Relaxed surfaces of CaMg2P2 (P-3m1)

Miller indices refer to the conventional cell with roughly a = 4.2 Å, c = 6.9 Å. A slab's termination, or an adsorbate's site, needn't be the most stable one. Unless it was free, the lattice is the bulk crystal's, which may come from another functional.

A (01-11) slab (5 Ca, 10 Mg and 10 P atoms), relaxed in r2SCAN+rVV10:
25
Lattice="4.2222 0 0 -2.1111 7.8311 0 0 0 29.9047" pbc="T T F"
Mg 2.111 4.451 7.744
P 0 5.723 8.183
Ca 0 0.053 8.547
P 2.111 2.112 8.709
Mg 0 3.32 9.495
Mg 0 6.137 10.728
P 2.111 7.407 11.448
Ca 2.111 1.711 11.712
P 0 3.824 12.002
Mg 2.111 5.077 12.705
Mg 0 0.039 13.973
P 2.111 1.29 14.685
Ca 0 3.415 14.952
P 2.111 5.539 15.22
Mg 0 6.79 15.931
Mg 2.111 1.752 17.2
P 0 3.005 17.902
Ca 2.111 5.118 18.192
P 0 7.253 18.457
Mg 0 0.692 19.176
Mg 0 3.51 20.41
P 2.111 4.717 21.196
Ca 0 6.776 21.358
P 0 1.106 21.722
Mg 2.111 2.378 22.16

A (0001) slab (2 Ca, 4 Mg and 4 P atoms), relaxed in r2SCAN+rVV10:
10
Lattice="4.2222 0 0 -2.1111 3.6565 0 0 0 27.0002" pbc="T T F"
Mg 0 2.438 7.637
P 2.111 1.219 8.243
Ca 0 0 10.045
P 0 2.438 11.791
Mg 2.111 1.219 12.564
Mg 0 2.438 14.436
P 2.111 1.219 15.209
Ca 0 0 16.955
P 0 2.438 18.757
Mg 2.111 1.219 19.363

A (01-12) slab (12 Ca, 24 Mg and 24 P atoms), relaxed in r2SCAN+rVV10:
60
Lattice="8.4443 0 0 0 10.0716 0 0 0 30.1049" pbc="T T F"
Ca 0 9.616 7.695
Mg 0 6.364 7.887
Mg 4.222 6.697 7.917
P 2.03 7.819 7.904
P 6.414 7.819 7.904
P 0 4.59 9.639
P 4.222 4.729 9.563
Mg 2.083 6.078 9.928
Mg 6.362 6.078 9.928
Ca 2.177 2.707 10.122
Ca 6.268 2.707 10.122
Mg 2.216 9.176 10.099
Mg 6.228 9.176 10.099
P 0 0.555 10.322
P 4.222 0.606 10.491
P 2.116 7.416 12.11
P 6.328 7.416 12.11
Mg 0 8.808 12.305
Mg 4.222 8.852 12.398
Ca 4.222 5.336 12.524
Ca 0 5.319 12.562
Mg 0 1.796 12.651
Mg 4.222 1.801 12.739
P 2.102 3.218 12.984
P 6.342 3.218 12.984
P 0 10.053 14.561
P 4.222 10.06 14.651
Mg 2.099 1.395 14.889
Mg 6.345 1.395 14.889
Ca 2.103 7.965 15.052
Ca 6.341 7.965 15.052
Mg 2.099 4.463 15.216
Mg 6.345 4.463 15.216
P 0 5.877 15.544
P 4.222 5.87 15.454
P 2.102 2.64 17.12
P 6.342 2.64 17.12
Mg 4.222 4.058 17.366
Ca 0 0.539 17.543
Mg 0 4.063 17.454
Ca 4.222 0.522 17.581
Mg 4.222 7.078 17.707
Mg 0 7.122 17.8
P 2.116 8.514 17.995
P 6.328 8.514 17.995
P 4.222 5.253 19.614
P 0 5.303 19.783
Ca 2.177 3.151 19.982
Ca 6.268 3.151 19.982
Mg 2.216 6.754 20.005
Mg 6.228 6.754 20.005
Mg 2.083 9.852 20.177
Mg 6.362 9.852 20.177
P 4.222 1.129 20.542
P 0 1.268 20.466
P 2.03 8.111 22.201
P 6.414 8.111 22.201
Mg 4.222 9.233 22.188
Mg 0 9.566 22.218
Ca 0 6.314 22.41
